Relaxed crystal structures

BiSbS4 (C2/m), relaxed in r2SCAN+rVV10:
{"group": "C2/m", "cell": {"a": 15.603, "b": 3.974, "c": 11.511, "beta": 126.21}, "sites": [["Sb", "4i", 0.1139, 0, 0.4044], ["Bi", "4i", 0.1944, 0, 0.0923], ["S", "4i", 0.1592, 0, 0.8424], ["S", "4i", 0.2877, 0, 0.6457], ["S", "4i", 0.4204, 0, 0.4582], ["S", "4i", 0.4685, 0, 0.0583]]}

Bi3W4P3S8 (P3), relaxed in r2SCAN+rVV10:
{"group": "P3", "cell": {"a": 6.419, "c": 11.592}, "sites": [["W", "1a", 0, 0, 0], ["W", "3d", 0.4999, -0.0003, 0], ["S", "1b", "1/3", "2/3", 0.1341], ["S", "1b", "1/3", "2/3", 0.8658], ["S", "3d", 0.8325, 0.1659, 0.1336], ["S", "3d", 0.8341, 0.1676, 0.8664], ["Bi", "3d", 0.3334, -0.0003, 0.4443], ["P", "3d", 0.6663, -0.0005, 0.5752]]}

BiMgSeI3 (P3m1), relaxed in r2SCAN+rVV10:
{"group": "P3m1", "cell": {"a": 4.185, "c": 13.676}, "sites": [["Mg", "1a", 0, 0, 0], ["I", "1b", "1/3", "2/3", 0.1212], ["I", "1c", "2/3", "1/3", 0.8787], ["Se", "1c", "2/3", "1/3", 0.3579], ["Bi", "1a", 0, 0, 0.4682], ["I", "1b", "1/3", "2/3", 0.6258]]}

BiSbSeS3 (C2/m), relaxed in r2SCAN+rVV10:
{"group": "C2/m", "cell": {"a": 15.729, "b": 4.006, "c": 11.843, "beta": 125.84}, "sites": [["Sb", "4i", 0.1109, 0, 0.4107], ["Bi", "4i", 0.1923, 0, 0.086], ["S", "4i", 0.1615, 0, 0.8462], ["Se", "4i", 0.2927, 0, 0.6541], ["S", "4i", 0.4202, 0, 0.4541], ["S", "4i", 0.4685, 0, 0.0566]]}

BiS2 (C2/m), relaxed in r2SCAN+rVV10:
{"group": "C2/m", "cell": {"a": 14.84, "b": 4.078, "c": 7.199, "beta": 132.67}, "sites": [["Bi", "4i", 0.1692, 0, 0.0833], ["S", "4i", 0.1597, 0, 0.713], ["S", "4i", 0.5165, 0, 0.1672]]}

PbBiS3Cl (C2/m), relaxed in r2SCAN+rVV10:
{"group": "C2/m", "cell": {"a": 16.058, "b": 4.051, "c": 11.59, "beta": 127.93}, "sites": [["Bi", "4i", 0.1053, 0, 0.3884], ["Pb", "4i", 0.1916, 0, 0.116], ["Cl", "4i", 0.1539, 0, 0.8415], ["S", "4i", 0.2884, 0, 0.6481], ["S", "4i", 0.4234, 0, 0.465], ["S", "4i", 0.4662, 0, 0.0534]]}

BiSbSeS3 (C2/m), relaxed in r2SCAN+rVV10:
{"group": "C2/m", "cell": {"a": 15.716, "b": 4.015, "c": 11.602, "beta": 125.39}, "sites": [["Bi", "4i", 0.1129, 0, 0.3998], ["Sb", "4i", 0.1882, 0, 0.0853], ["Se", "4i", 0.1601, 0, 0.8396], ["S", "4i", 0.287, 0, 0.6499], ["S", "4i", 0.4213, 0, 0.4576], ["S", "4i", 0.4663, 0, 0.0551]]}
